Relaxed crystal structures

Li2HfN2 (P63mc), relaxed in r2SCAN:
{"group": "P6_3mc", "cell": {"a": 3.226, "c": 11.176}, "sites": [["Hf", "2b", "1/3", "2/3", 0], ["N", "2b", "2/3", "1/3", 0.1067], ["Li", "2a", 0, 0, 0.1887], ["Li", "2b", "1/3", "2/3", 0.3157], ["N", "2a", 0, 0, 0.3905]]}

Li2HfN2 (R-3m), relaxed in r2SCAN:
{"group": "R-3m", "cell": {"a": 3.226, "c": 33.459}, "sites": [["Hf", "3a", 0, 0, 0], ["Hf", "3b", 0, 0, 0.5], ["N", "6c", 0, 0, 0.3694], ["N", "6c", 0, 0, 0.2028], ["Li", "6c", 0, 0, 0.2706], ["Li", "6c", 0, 0, 0.1047]]}

Li8Hf7N12 (C2/m), relaxed in r2SCAN:
{"group": "C2/m", "cell": {"a": 5.568, "b": 9.644, "c": 10.749, "beta": 99.95}, "sites": [["Hf", "2a", 0, 0, 0], ["Li", "4g", 0, 0.3329, 0], ["N", "4i", 0.7271, 0, 0.1295], ["N", "8j", 0.7012, 0.3419, 0.1294], ["Hf", "4i", 0.4166, 0, 0.2425], ["Hf", "8j", 0.4126, 0.332, 0.2424], ["N", "4i", 0.1199, 0, 0.3589], ["N", "8j", 0.1184, 0.3332, 0.3557], ["Li", "4i", 0.8158, 0, 0.4394], ["Li", "8j", 0.8117, 0.3346, 0.4396]]}

Li8Hf7N12 (C2/m), relaxed in LDA:
{"group": "C2/m", "cell": {"a": 5.494, "b": 9.517, "c": 10.584, "beta": 99.97}, "sites": [["Hf", "2a", 0, 0, 0], ["Li", "4g", 0, 0.3333, 0], ["N", "4i", 0.7257, 0, 0.1292], ["N", "8j", 0.7018, 0.3413, 0.1292], ["Hf", "4i", 0.4173, 0, 0.243], ["Hf", "8j", 0.4128, 0.3318, 0.2429], ["N", "4i", 0.1203, 0, 0.3599], ["N", "8j", 0.119, 0.3332, 0.3571], ["Li", "4i", 0.816, 0, 0.4394], ["Li", "8j", 0.8119, 0.3348, 0.4399]]}
